Relaxed point defects in WMoO6 (Amm2)

Each is one defect in a periodic cell, named by the atoms that it adds and removes. Nearby atoms may have rearranged, and its site needn't be the most stable one. Unless it was free, the lattice is the bulk crystal's, which may come from another functional.

P in place of one W atom (Mo8O48PW7, charge -1), loosely relaxed in r2SCAN:
64
Lattice="-7.3635 5.5122 -5.5589 -7.3635 5.5122 5.5589 7.3635 5.5122 -5.5589" pbc="T T T"
O -1.9 8.149 -7.912
O 1.87 8.166 -7.95
Mo -3.746 8.273 -7.584
O -0.002 9.679 -6.75
O 0.002 6.878 -6.63
O -3.979 6.94 -6.503
O 3.929 6.914 -6.544
O -3.704 9.623 -6.509
O -3.683 12.448 -6.512
O -1.86 11.008 -5.261
P -7.303 15.697 -5.254
O -5.982 5.403 -5.173
W 0.233 5.405 -5.234
O 6.009 5.427 -5.237
O -2.048 5.577 -5.163
O 2.045 5.564 -5.169
O -5.509 11.031 -5.238
Mo 4.108 5.528 -4.889
Mo -3.78 5.541 -4.817
Mo -3.684 11.031 -4.809
O -0.016 7.021 -3.974
O -7.429 14.832 -3.986
O -0.008 4.335 -3.855
O -7.392 9.695 -3.929
O 3.984 4.221 -3.791
O 4.029 6.864 -3.811
O -0.025 9.715 -3.841
O -7.38 12.254 -3.809
O -3.869 4.202 -3.718
O -3.933 6.887 -3.721
O -7.425 7.033 -3.704
O -3.678 9.704 -3.711
O -3.666 12.384 -3.745
O 1.9 2.957 -2.693
W -0.009 8.325 -2.746
W -7.38 8.403 -2.701
O -1.884 2.914 -2.619
O 1.884 8.179 -2.585
O -1.889 8.179 -2.531
W -7.377 13.464 -2.528
O -9.245 8.476 -2.272
O -5.506 8.462 -2.322
Mo -3.642 2.778 -2.051
Mo -11.067 8.314 -1.993
Mo -3.689 8.285 -2.015
O 0.035 1.424 -1.381
O 0.005 6.803 -1.191
O 0.008 4.109 -1.137
O -7.359 6.906 -1.13
O 0 9.407 -1.015
O -7.332 9.736 -0.978
O -3.683 4.089 -0.932
O -3.723 6.955 -0.917
O -11.292 9.635 -0.904
O -3.475 9.651 -0.943
W -7.37 5.531 -0.044
W -0.006 5.47 -0.024
O -5.513 5.477 0.327
O -1.875 5.525 0.293
Mo -3.69 5.509 0.762
O -7.371 6.959 1.51
O -3.7 6.846 1.847
O -3.67 4.172 1.852
W -7.359 8.065 2.906

P in place of one W atom (Mo8O48PW7, charge +1), loosely relaxed in r2SCAN:
64
Lattice="-7.3635 5.5122 -5.5589 -7.3635 5.5122 5.5589 7.3635 5.5122 -5.5589" pbc="T T T"
O -1.815 8.41 -8.061
W -0.008 7.874 -7.906
O 1.828 8.177 -7.878
Mo -3.627 8.244 -7.533
O 0.022 9.657 -6.849
O -0.141 6.642 -6.666
O -3.44 6.908 -6.457
O 3.874 6.909 -6.488
O -3.708 9.581 -6.464
O -3.645 12.412 -6.521
W -0.011 11 -5.667
O -5.454 5.911 -5.498
W -7.375 11.017 -5.54
O -1.835 10.989 -5.234
O -5.509 11.104 -5.229
O -1.83 5.222 -5.109
W 0.041 5.191 -5.141
O 1.912 5.676 -5.128
O -6.6 5.256 -4.869
Mo -3.693 5.492 -4.763
Mo 3.732 5.475 -4.791
Mo -3.689 11.067 -4.781
O 0.012 9.52 -4.084
O -7.738 7.26 -3.958
O -0.118 6.84 -3.93
O -7.373 12.543 -3.89
O -7.322 9.898 -3.755
O 0.212 4.06 -3.718
O -3.948 4.196 -3.673
O 3.597 4.162 -3.683
O -3.585 6.826 -3.684
O 3.955 6.815 -3.743
O -3.713 9.736 -3.698
O -3.645 12.418 -3.706
W -0.017 8.268 -2.844
W -7.396 8.414 -2.763
O -1.852 2.903 -2.528
O 1.828 8.143 -2.534
O -5.511 8.188 -2.533
O -1.89 8.291 -2.466
O 1.829 2.558 -2.239
O -9.247 8.563 -2.228
Mo -3.65 2.753 -1.981
Mo -11.057 8.298 -1.974
Mo -3.707 8.258 -2.007
O -0.058 9.715 -1.382
O -0.063 6.803 -1.178
O -7.416 6.855 -1.203
O -0.007 4.051 -0.994
O -3.687 4.075 -0.888
O -3.686 6.934 -0.901
O -7.167 9.534 -0.872
O -3.76 9.623 -0.931
O -11.268 9.569 -0.833
P -0.377 10.841 -0.452
O -5.545 5.547 0.313
O -1.676 10.682 0.308
O -1.88 5.514 0.401
Mo -3.701 5.54 0.804
O -7.383 6.891 1.669
O -3.759 4.2 1.888
O -3.704 6.881 1.893
W -7.358 8.03 2.992
O -7.671 6.676 4.382

P in place of one W atom (Mo8O48PW7, charge +3), loosely relaxed in r2SCAN:
64
Lattice="-7.3635 5.5122 -5.5589 -7.3635 5.5122 5.5589 7.3635 5.5122 -5.5589" pbc="T T T"
O 1.842 8.489 -8.192
O -1.852 8.102 -7.857
Mo -3.694 8.206 -7.544
O -0.061 9.851 -6.908
O 0.273 7.082 -6.65
O 3.521 6.898 -6.564
O -3.905 6.83 -6.514
O -3.738 12.467 -6.539
O -3.691 9.514 -6.443
W 0.114 5.621 -5.584
O -6.514 5.797 -5.362
O 5.664 5.717 -5.324
O -1.88 11.066 -5.271
O 1.913 5.318 -5.232
O -1.751 5.95 -5.204
O -5.531 10.982 -5.248
Mo 3.719 5.536 -4.797
Mo -3.471 5.579 -4.8
Mo -3.695 11.063 -4.79
O -0.189 4.14 -4.152
O -7.751 14.95 -4.164
O -7.388 9.461 -4.105
O -0.056 9.591 -4.015
O 0.249 6.899 -3.901
O -3.949 6.892 -3.803
O 3.643 6.914 -3.79
O -7.324 12.336 -3.821
O -3.705 12.457 -3.766
O -3.351 4.27 -3.681
O 3.857 4.262 -3.664
O -3.649 9.774 -3.655
O -7.234 6.735 -3.549
W -7.346 8.303 -2.76
W -0.012 8.285 -2.826
W -7.322 13.669 -2.697
O -1.886 8.079 -2.637
O 1.762 2.836 -2.459
O -9.235 8.287 -2.449
O 1.836 8.471 -2.354
O -1.75 2.564 -2.255
O -5.517 8.519 -2.317
Mo -3.617 2.743 -2.035
Mo -3.669 8.291 -2.01
Mo -11.058 8.351 -1.979
O -0.063 4.228 -1.306
O -7.486 9.944 -1.282
O -0.324 9.612 -1.159
O 0.017 6.912 -1.137
O -3.731 6.905 -0.992
O -7.349 7.048 -1.019
O -3.642 4.039 -0.921
O -3.42 9.564 -0.869
O -10.949 9.667 -0.823
W -0.013 5.499 -0.081
W -7.382 5.552 -0.062
P -0.552 10.262 0.159
O -5.529 5.455 0.296
O -1.854 5.566 0.343
O -12.894 10.49 0.479
Mo -3.703 5.556 0.766
O -7.356 6.917 1.645
O -3.757 6.937 1.8
O -3.672 4.258 1.895
W -7.375 8.389 2.609

P in place of one W atom (Mo8O48PW7, atomic moments summing to 0.9 μB), loosely relaxed in r2SCAN:
64
Lattice="-7.3635 5.5122 -5.5589 -7.3635 5.5122 5.5589 7.3635 5.5122 -5.5589" pbc="T T T"
O 0.095 9.467 -9.349
O -1.86 8.134 -7.916
O 1.899 8.043 -7.828
Mo -3.667 8.264 -7.562
Mo 3.713 8.206 -7.522
O 0.018 9.661 -6.719
O -3.858 6.919 -6.472
O -0.067 6.859 -6.528
O -3.652 9.604 -6.482
O -3.658 12.458 -6.471
O 3.95 6.875 -6.417
W -7.361 11.027 -5.551
W -0.258 5.508 -5.41
O -5.885 5.511 -5.328
O 6.163 5.509 -5.287
O -5.48 11.023 -5.243
O -1.837 11.022 -5.217
O -2.057 5.512 -5.14
O 1.902 5.511 -5.112
Mo -4.024 5.511 -4.826
Mo 3.616 5.514 -4.818
Mo -3.67 11.025 -4.78
O 0.011 9.55 -3.995
O -0.013 4.175 -3.875
O -0.023 6.829 -3.855
O -7.361 9.713 -3.896
O -7.351 12.317 -3.884
O -7.286 7.046 -3.779
O -3.971 4.177 -3.749
O 3.86 4.174 -3.742
O -3.98 6.826 -3.725
O 3.853 6.843 -3.729
O -3.661 9.686 -3.691
O -3.658 12.362 -3.691
W 0.005 8.258 -2.796
W -7.353 8.38 -2.718
W -7.341 13.66 -2.717
O -1.863 2.826 -2.533
O 1.88 2.855 -2.534
O -1.872 8.197 -2.528
O 1.869 8.177 -2.53
O -9.229 8.397 -2.357
O -5.475 8.491 -2.274
Mo -11.039 8.277 -2.004
Mo -3.661 8.34 -1.96
O 0.064 1.3 -1.307
O 0.048 9.751 -1.318
O 0.005 4.144 -1.125
O -7.354 6.892 -1.142
O 0.002 6.897 -1.113
O -7.434 9.676 -0.976
O -3.677 4.07 -0.931
O -3.693 6.984 -0.901
O -11.224 9.632 -0.929
O -3.414 9.684 -0.875
W -7.356 5.512 -0.049
O -5.504 5.506 0.328
O -1.868 5.518 0.307
Mo -3.683 5.51 0.779
O -7.343 6.964 1.579
O -3.681 4.163 1.851
O -3.695 6.841 1.869
W -7.346 8.27 2.763
P -7.237 5.522 5.033

P in place of one W atom (Mo8O48PW7, charge +2, atomic moments summing to 0.9 μB), loosely relaxed in r2SCAN:
64
Lattice="-7.3635 5.5122 -5.5589 -7.3635 5.5122 5.5589 7.3635 5.5122 -5.5589" pbc="T T T"
O -1.829 8.405 -8.074
W -0.012 7.858 -7.896
O 1.829 8.137 -7.832
Mo -3.62 8.218 -7.527
O 0.011 9.658 -6.861
O -0.192 6.63 -6.652
O -3.423 6.88 -6.458
O 3.936 6.913 -6.468
O -3.719 9.562 -6.471
O -3.674 12.501 -6.476
W -0.023 10.995 -5.669
O -5.53 5.915 -5.495
W 0.161 5.203 -5.175
O 1.943 5.741 -5.165
O -1.856 10.98 -5.246
O -5.514 11.098 -5.227
O -1.781 5.139 -5.061
O -6.565 5.285 -4.932
Mo -3.537 5.426 -4.776
Mo 3.771 5.497 -4.771
Mo -3.697 11.056 -4.771
O -0.013 9.509 -4.076
O -0.128 6.815 -3.938
O -7.726 7.179 -3.915
O -7.368 12.529 -3.876
O -3.6 6.805 -3.762
O -7.356 9.841 -3.789
O 0.301 4.072 -3.746
O -3.918 4.164 -3.679
O 3.576 4.184 -3.688
O 3.959 6.819 -3.705
O -3.726 9.722 -3.693
O -3.644 12.394 -3.683
W -0.039 8.236 -2.862
W -7.412 8.389 -2.759
O -1.842 2.931 -2.552
O -5.528 8.182 -2.547
O 1.819 8.154 -2.545
O -1.904 8.278 -2.477
O 1.818 2.522 -2.218
O -9.275 8.58 -2.209
Mo -3.64 2.744 -1.977
Mo -11.088 8.35 -1.962
Mo -3.729 8.267 -2.013
O -0.064 9.715 -1.365
O -0.374 1.189 -1.179
O -0.06 6.822 -1.178
O -7.437 6.868 -1.182
O -0.006 4.072 -1.024
O -3.686 4.073 -0.899
O -3.705 6.923 -0.936
O -7.123 9.536 -0.893
O -3.769 9.611 -0.916
O -11.357 9.676 -0.849
P -0.461 10.866 -0.523
W -0.017 5.512 0.009
O -5.559 5.537 0.304
O -1.673 10.668 0.336
O -1.887 5.526 0.386
Mo -3.709 5.547 0.789
O -7.391 6.902 1.664
O -3.762 4.211 1.877
O -3.721 6.894 1.871
W -7.354 8.063 2.963
